Relaxed structures from a DFT study of CF3COOH adsorbed on β-Si3N4(0001) with 6.0 F and 6.0 NH per nm²

They can include metastable forms and reference structures, such as a clean host or a free molecule. Learned potentials proposed many of the starting structures, and made any amorphous part.

A slab (C2F12H28N60O2Si45), relaxed in r2SCAN+rVV10 with the first 60 atoms held:
149
Lattice="13.1581 0 0 -6.5791 11.3953 0 0 0 29" pbc="T T F"
H 10.907 0.976 5
H 6.859 1.361 5
H 1.971 1.461 5
H 4.328 4.775 5
H 0.28 5.159 5
H 8.55 5.26 5
H -2.251 8.573 5
H 6.859 8.957 5
H 1.971 9.058 5
H 4.546 1.866 5.36
H -0.657 2.727 5.36
H 9.268 3.005 5.359
H -2.033 5.664 5.36
H 5.922 6.525 5.36
H 2.689 6.803 5.359
H 4.546 9.463 5.36
H -0.657 10.323 5.36
H -3.89 10.602 5.359
N 8.772 0 6.197
Si 10.487 0.212 6.197
Si 7.731 1.379 6.197
Si 1.52 2.207 6.197
N -0.203 2.392 6.197
N 4.609 2.426 6.197
N 8.752 2.779 6.197
N 2.193 3.798 6.197
Si 3.908 4.011 6.197
Si 1.152 5.177 6.197
Si 8.099 6.006 6.197
N -1.97 6.225 6.197
N 6.376 6.191 6.197
N 2.173 6.577 6.197
N -4.386 7.597 6.197
Si -2.672 7.809 6.197
Si 7.731 8.975 6.197
Si 1.52 9.804 6.197
N -0.203 9.989 6.197
N 4.609 10.023 6.197
N -4.406 10.375 6.197
N 4.386 0 7.649
N 10.985 1.02 7.649
N 1.97 1.372 7.649
N 6.782 1.406 7.649
Si 5.059 1.591 7.649
Si -1.152 2.42 7.649
Si 9.251 3.586 7.649
N -2.193 3.799 7.649
N 4.406 4.818 7.649
N 0.203 5.205 7.649
N 8.549 5.171 7.649
Si -1.52 5.389 7.649
Si 5.427 6.218 7.649
Si 2.672 7.384 7.649
N 4.386 7.597 7.649
N -2.173 8.617 7.649
N 1.97 8.969 7.649
N 6.782 9.003 7.649
Si 5.059 9.188 7.649
Si -1.152 10.017 7.649
Si -3.908 11.183 7.649
Si 10.487 0.201 9.092
Si 7.737 1.385 9.095
Si 1.51 2.211 9.093
N -0.218 2.386 9.102
N 4.623 2.416 9.104
N 8.755 2.794 9.102
N 2.195 3.798 9.104
Si 3.912 3.999 9.095
Si 1.163 5.183 9.092
Si 8.087 6.011 9.092
N -1.955 6.216 9.104
N 6.359 6.186 9.106
N 2.177 6.593 9.105
N -4.385 7.598 9.107
Si -2.668 7.8 9.093
Si 7.738 8.983 9.092
Si 1.507 9.806 9.094
N -0.22 9.98 9.103
N 4.62 10.011 9.105
N -4.404 10.39 9.101
N 2.191 11.394 9.104
N 10.95 1.026 10.535
N 1.988 1.395 10.539
N 6.796 1.38 10.542
N 4.373 4.819 10.543
N 0.218 5.17 10.537
N 8.574 5.2 10.536
N -2.201 8.62 10.545
N 1.979 8.992 10.544
N 6.794 8.972 10.539
Si 5.077 1.59 10.574
Si -1.165 2.405 10.565
Si 9.248 3.606 10.564
Si -1.496 5.382 10.564
Si 5.412 6.201 10.573
Si 2.66 7.401 10.575
Si 5.075 9.185 10.572
Si -1.161 10.009 10.57
Si -3.91 11.201 10.562
N 4.387 0.001 10.65
N -2.191 3.8 10.659
N 4.383 7.596 10.674
N -0.149 2.361 11.94
N 8.707 2.75 11.939
N 6.436 6.154 11.947
N -1.967 6.284 11.943
N 2.109 6.538 11.949
N 4.611 10.095 11.946
N -4.452 10.334 11.937
Si 10.463 0.229 11.981
Si 7.737 1.365 11.984
Si 1.535 2.216 11.983
N 4.604 2.482 11.954
Si 3.889 4.012 11.99
Si 1.151 5.143 11.984
Si 8.121 6.013 11.982
Si -2.694 7.806 11.973
Si 7.731 8.951 11.98
Si 1.532 9.822 11.986
N -0.154 9.974 11.955
N 8.771 0.003 12.133
N 2.193 3.791 12.14
N -4.385 7.595 12.14
H 4.59 1.921 12.803
H -0.618 2.583 12.809
H 9.137 3.041 12.808
H -1.944 5.756 12.806
H 5.967 6.373 12.817
H 2.557 6.816 12.813
H 4.625 9.569 12.811
H -0.612 10.373 12.771
H -3.96 10.61 12.777
F 10.927 1.07 13.254
F 1.986 1.388 13.269
F 6.816 1.377 13.277
F 4.346 4.866 13.257
F 0.187 5.125 13.255
F 8.622 5.199 13.258
F -2.228 8.597 13.299
F 6.782 8.935 13.261
F 2.037 9 13.256
O 4.466 0.099 13.904
H -2.746 9.456 14.841
C -2.648 11.317 14.968
F 3.87 2.248 15.348
O -3.003 10.154 15.479
C 3.579 1.084 15.922
F 2.285 1.068 16.242
F 4.297 0.974 17.048

A slab (C2F12H28N60O2Si45), relaxed in r2SCAN+rVV10 with the first 60 atoms held:
149
Lattice="13.1581 0 0 -6.5791 11.3953 0 0 0 29" pbc="T T F"
H 10.907 0.976 5
H 6.859 1.361 5
H 1.971 1.461 5
H 4.328 4.775 5
H 0.28 5.159 5
H 8.55 5.26 5
H -2.251 8.573 5
H 6.859 8.957 5
H 1.971 9.058 5
H 4.546 1.866 5.36
H -0.657 2.727 5.36
H 9.268 3.005 5.359
H -2.033 5.664 5.36
H 5.922 6.525 5.36
H 2.689 6.803 5.359
H 4.546 9.463 5.36
H -0.657 10.323 5.36
H -3.89 10.602 5.359
N 8.772 0 6.197
Si 10.487 0.212 6.197
Si 7.731 1.379 6.197
Si 1.52 2.207 6.197
N -0.203 2.392 6.197
N 4.609 2.426 6.197
N 8.752 2.779 6.197
N 2.193 3.798 6.197
Si 3.908 4.011 6.197
Si 1.152 5.177 6.197
Si 8.099 6.006 6.197
N -1.97 6.225 6.197
N 6.376 6.191 6.197
N 2.173 6.577 6.197
N -4.386 7.597 6.197
Si -2.672 7.809 6.197
Si 7.731 8.975 6.197
Si 1.52 9.804 6.197
N -0.203 9.989 6.197
N 4.609 10.023 6.197
N -4.406 10.375 6.197
N 4.386 0 7.649
N 10.985 1.02 7.649
N 1.97 1.372 7.649
N 6.782 1.406 7.649
Si 5.059 1.591 7.649
Si -1.152 2.42 7.649
Si 9.251 3.586 7.649
N -2.193 3.799 7.649
N 4.406 4.818 7.649
N 0.203 5.205 7.649
N 8.549 5.171 7.649
Si -1.52 5.389 7.649
Si 5.427 6.218 7.649
Si 2.672 7.384 7.649
N 4.386 7.597 7.649
N -2.173 8.617 7.649
N 1.97 8.969 7.649
N 6.782 9.003 7.649
Si 5.059 9.188 7.649
Si -1.152 10.017 7.649
Si -3.908 11.183 7.649
N 8.77 -0.001 9.105
Si 10.487 0.201 9.092
Si 7.737 1.386 9.093
Si 1.51 2.21 9.094
N -0.218 2.387 9.102
N 4.623 2.416 9.103
N 8.754 2.795 9.103
N 2.195 3.797 9.104
Si 3.912 3.999 9.095
Si 1.162 5.183 9.091
Si 8.088 6.012 9.092
N -1.957 6.215 9.103
N 6.36 6.187 9.106
N 2.178 6.593 9.105
N -4.385 7.599 9.107
Si -2.668 7.799 9.092
Si 7.739 8.986 9.094
Si 1.508 9.806 9.093
N -0.219 9.981 9.1
N 4.62 10.011 9.106
N -4.402 10.391 9.104
N 10.948 1.026 10.535
N 1.987 1.395 10.54
N 6.794 1.382 10.541
N 4.377 4.817 10.543
N 0.217 5.172 10.535
N 8.573 5.201 10.536
N -2.197 8.618 10.543
N 1.979 8.991 10.542
N 6.798 8.977 10.543
Si 5.074 1.591 10.573
Si -1.167 2.406 10.565
Si 9.244 3.607 10.565
Si -1.498 5.381 10.562
Si 5.415 6.201 10.574
Si 2.663 7.4 10.573
Si 5.079 9.185 10.573
Si -1.163 10.008 10.563
Si -3.911 11.201 10.57
N 4.388 0.001 10.653
N 10.963 3.798 10.659
N 4.385 7.596 10.674
N -0.153 2.366 11.938
N 8.698 2.752 11.944
N 6.439 6.156 11.947
N -1.97 6.281 11.94
N 2.109 6.54 11.947
N -0.15 9.979 11.946
N 4.61 10.095 11.947
N -4.441 10.336 11.95
Si 10.465 0.229 11.981
Si 7.737 1.363 11.979
Si 1.532 2.217 11.985
N 4.597 2.48 11.954
Si 3.886 4.014 11.988
Si 1.149 5.145 11.982
Si 8.123 6.018 11.983
Si -2.691 7.807 11.973
Si 7.738 8.958 11.986
Si 1.538 9.822 11.983
N 8.772 0.004 12.133
N 2.191 3.794 12.134
N -4.381 7.598 12.139
H -0.597 10.438 12.732
H 4.516 1.905 12.79
H -0.622 2.581 12.809
H 9.136 3.038 12.81
H -1.953 5.751 12.802
H 5.97 6.383 12.816
H 2.565 6.811 12.81
H 4.638 9.573 12.814
H -3.947 10.609 12.794
F 10.926 1.071 13.255
F 6.802 1.344 13.271
F 1.981 1.403 13.271
F 4.343 4.87 13.253
F 0.187 5.13 13.254
F 8.625 5.2 13.256
F -2.208 8.59 13.294
F 6.778 8.933 13.259
F 2.03 9.001 13.258
O 4.347 0.082 13.963
H -1.564 9.4 14.806
C -1.653 11.259 14.997
F 5.028 2.174 15.46
O -1.281 10.078 15.451
C 5.324 0.987 15.979
F 6.629 0.945 16.252
F 4.647 0.841 17.127

A slab (C2F12H28N60O2Si45), relaxed in r2SCAN+rVV10 with the first 60 atoms held:
149
Lattice="13.1581 0 0 -6.5791 11.3953 0 0 0 29" pbc="T T F"
H 10.907 0.976 5
H 6.859 1.361 5
H 1.971 1.461 5
H 4.328 4.775 5
H 0.28 5.159 5
H 8.55 5.26 5
H -2.251 8.573 5
H 6.859 8.957 5
H 1.971 9.058 5
H 4.546 1.866 5.36
H -0.657 2.727 5.36
H 9.268 3.005 5.359
H -2.033 5.664 5.36
H 5.922 6.525 5.36
H 2.689 6.803 5.359
H 4.546 9.463 5.36
H -0.657 10.323 5.36
H -3.89 10.602 5.359
N 8.772 0 6.197
Si 10.487 0.212 6.197
Si 7.731 1.379 6.197
Si 1.52 2.207 6.197
N -0.203 2.392 6.197
N 4.609 2.426 6.197
N 8.752 2.779 6.197
N 2.193 3.798 6.197
Si 3.908 4.011 6.197
Si 1.152 5.177 6.197
Si 8.099 6.006 6.197
N -1.97 6.225 6.197
N 6.376 6.191 6.197
N 2.173 6.577 6.197
N -4.386 7.597 6.197
Si -2.672 7.809 6.197
Si 7.731 8.975 6.197
Si 1.52 9.804 6.197
N -0.203 9.989 6.197
N 4.609 10.023 6.197
N -4.406 10.375 6.197
N 4.386 0 7.649
N 10.985 1.02 7.649
N 1.97 1.372 7.649
N 6.782 1.406 7.649
Si 5.059 1.591 7.649
Si -1.152 2.42 7.649
Si 9.251 3.586 7.649
N -2.193 3.799 7.649
N 4.406 4.818 7.649
N 0.203 5.205 7.649
N 8.549 5.171 7.649
Si -1.52 5.389 7.649
Si 5.427 6.218 7.649
Si 2.672 7.384 7.649
N 4.386 7.597 7.649
N -2.173 8.617 7.649
N 1.97 8.969 7.649
N 6.782 9.003 7.649
Si 5.059 9.188 7.649
Si -1.152 10.017 7.649
Si -3.908 11.183 7.649
N 8.771 -0.001 9.105
Si 10.487 0.202 9.092
Si 7.738 1.386 9.092
Si 1.511 2.211 9.091
N -0.217 2.386 9.104
N 4.621 2.417 9.104
N 8.756 2.794 9.104
N 2.193 3.799 9.103
Si 3.91 4.001 9.094
Si 1.161 5.184 9.092
Si 8.088 6.01 9.092
N -1.956 6.216 9.104
N 6.36 6.185 9.104
N 2.175 6.593 9.105
N -4.384 7.598 9.104
Si -2.668 7.8 9.092
Si 7.738 8.981 9.092
Si 1.507 9.807 9.093
N -0.221 9.983 9.102
N 4.619 10.012 9.104
N -4.401 10.39 9.108
N 10.95 1.028 10.535
N 1.998 1.402 10.536
N 6.795 1.378 10.537
N 4.369 4.828 10.537
N 0.216 5.171 10.536
N 8.575 5.198 10.535
N -2.202 8.626 10.542
N 1.98 8.992 10.54
N 6.788 8.954 10.531
Si 5.078 1.594 10.572
Si -1.162 2.404 10.569
Si 9.246 3.604 10.568
Si -1.5 5.383 10.567
Si 5.415 6.206 10.571
Si 2.661 7.4 10.573
Si 5.075 9.184 10.57
Si -1.16 10.011 10.571
Si -3.914 11.2 10.575
N 4.387 0.004 10.671
N -2.191 3.797 10.667
N 4.382 7.597 10.672
N -0.14 2.356 11.943
N 4.614 2.5 11.947
N 8.693 2.751 11.945
N 6.437 6.151 11.945
N -1.97 6.29 11.942
N 2.105 6.545 11.949
N 4.612 10.097 11.944
N -4.483 10.341 11.945
Si 10.467 0.231 11.982
Si 7.732 1.359 11.98
Si 1.546 2.229 11.973
Si 3.89 4.029 11.986
Si 1.147 5.152 11.984
Si 8.123 6.014 11.98
Si -2.698 7.814 11.971
Si 7.719 8.945 11.98
Si 1.545 9.822 11.983
N -0.144 9.983 11.952
N 8.774 0.005 12.134
N 2.195 3.803 12.134
N -4.387 7.598 12.127
H 4.669 1.989 12.82
H -0.606 2.581 12.813
H 9.131 3.035 12.813
H -1.945 5.768 12.808
H 5.971 6.379 12.815
H 2.548 6.828 12.814
H 4.651 9.58 12.813
H -0.551 10.454 12.752
H -4.254 10.748 12.843
F 2.04 1.401 13.247
F 6.758 8.921 13.247
F 10.93 1.075 13.251
F 6.772 1.334 13.251
F 4.347 4.876 13.254
F 0.184 5.125 13.253
F 8.627 5.201 13.254
F -2.215 8.61 13.282
F 2.047 8.998 13.252
H -2.247 10.082 14.2
O -2.111 10.993 14.536
F 4.187 2.194 15.051
C -3.216 11.346 15.191
O -4.216 10.698 15.289
C 3.551 1.33 15.861
F 2.381 1.85 16.199
F 4.293 1.185 16.967

A slab (C2F12H28N60O2Si45), relaxed in r2SCAN+rVV10 with the first 60 atoms held:
149
Lattice="13.1581 0 0 -6.5791 11.3953 0 0 0 29" pbc="T T F"
H 10.907 0.976 5
H 6.859 1.361 5
H 1.971 1.461 5
H 4.328 4.775 5
H 0.28 5.159 5
H 8.55 5.26 5
H -2.251 8.573 5
H 6.859 8.957 5
H 1.971 9.058 5
H 4.546 1.866 5.36
H -0.657 2.727 5.36
H 9.268 3.005 5.359
H -2.033 5.664 5.36
H 5.922 6.525 5.36
H 2.689 6.803 5.359
H 4.546 9.463 5.36
H -0.657 10.323 5.36
H -3.89 10.602 5.359
N 8.772 0 6.197
Si 10.487 0.212 6.197
Si 7.731 1.379 6.197
Si 1.52 2.207 6.197
N -0.203 2.392 6.197
N 4.609 2.426 6.197
N 8.752 2.779 6.197
N 2.193 3.798 6.197
Si 3.908 4.011 6.197
Si 1.152 5.177 6.197
Si 8.099 6.006 6.197
N -1.97 6.225 6.197
N 6.376 6.191 6.197
N 2.173 6.577 6.197
N -4.386 7.597 6.197
Si -2.672 7.809 6.197
Si 7.731 8.975 6.197
Si 1.52 9.804 6.197
N -0.203 9.989 6.197
N 4.609 10.023 6.197
N -4.406 10.375 6.197
N 4.386 0 7.649
N 10.985 1.02 7.649
N 1.97 1.372 7.649
N 6.782 1.406 7.649
Si 5.059 1.591 7.649
Si -1.152 2.42 7.649
Si 9.251 3.586 7.649
N -2.193 3.799 7.649
N 4.406 4.818 7.649
N 0.203 5.205 7.649
N 8.549 5.171 7.649
Si -1.52 5.389 7.649
Si 5.427 6.218 7.649
Si 2.672 7.384 7.649
N 4.386 7.597 7.649
N -2.173 8.617 7.649
N 1.97 8.969 7.649
N 6.782 9.003 7.649
Si 5.059 9.188 7.649
Si -1.152 10.017 7.649
Si -3.908 11.183 7.649
N 8.772 -0.001 9.103
Si 10.488 0.202 9.092
Si 7.739 1.384 9.092
Si 1.51 2.21 9.092
N -0.218 2.387 9.104
N 4.622 2.417 9.104
N 8.755 2.794 9.103
N 2.193 3.798 9.106
Si 3.91 4 9.092
Si 1.16 5.184 9.092
Si 8.088 6.01 9.092
N -1.957 6.215 9.104
N 6.36 6.185 9.104
N 2.177 6.592 9.105
N -4.386 7.597 9.104
Si -2.669 7.8 9.093
Si 7.739 8.983 9.093
Si 1.509 9.807 9.093
N -0.219 9.982 9.104
N 4.621 10.013 9.104
N -4.404 10.392 9.103
N 10.948 1.029 10.535
N 1.994 1.397 10.537
N 6.794 1.37 10.536
N 4.367 4.831 10.538
N 0.214 5.168 10.537
N 8.57 5.196 10.537
N -2.207 8.623 10.538
N 1.993 8.995 10.538
N 6.794 8.971 10.537
Si 5.078 1.586 10.569
Si -1.166 2.407 10.568
Si 9.243 3.602 10.569
Si -1.503 5.386 10.57
Si 5.416 6.207 10.57
Si 2.665 7.402 10.571
Si 5.078 9.188 10.572
Si -1.162 10.002 10.572
Si -3.912 11.197 10.571
N -2.195 3.799 10.668
N 4.386 7.599 10.674
N -2.192 11.393 10.667
N -0.146 2.358 11.942
N 4.617 2.498 11.939
N 8.69 2.744 11.943
N 6.435 6.151 11.947
N -1.968 6.294 11.945
N 2.109 6.54 11.945
N -0.143 9.953 11.949
N 4.614 10.1 11.946
N -4.464 10.337 11.945
Si 10.464 0.232 11.981
Si 7.729 1.352 11.981
Si 1.538 2.218 11.977
Si 3.887 4.02 11.976
Si 1.147 5.148 11.981
Si 8.124 6.016 11.982
Si -2.693 7.823 11.983
Si 7.729 8.948 11.982
Si 1.544 9.816 11.983
N 8.772 0 12.133
N 2.194 3.795 12.139
N 8.772 7.595 12.134
H 4.686 2 12.819
H -0.613 2.579 12.813
H 9.128 3.03 12.81
H -1.941 5.771 12.812
H 5.978 6.436 12.805
H 2.522 6.849 12.816
H 4.649 9.581 12.814
H -0.609 10.213 12.81
H -3.975 10.581 12.799
F 10.924 1.076 13.252
F 6.777 1.339 13.258
F 2.012 1.396 13.261
F 4.34 4.846 13.274
F 0.194 5.129 13.258
F 8.621 5.195 13.255
F -2.233 8.657 13.26
F 6.765 8.918 13.252
F 2.047 8.994 13.253
F 4.339 0.058 14.114
O 4.232 2.492 15.011
H 3.985 3.409 15.214
C 3.748 0.201 15.32
F -3.906 10.817 15.343
C 3.366 1.671 15.61
F -1.969 11.171 16.247
O 2.453 1.974 16.313
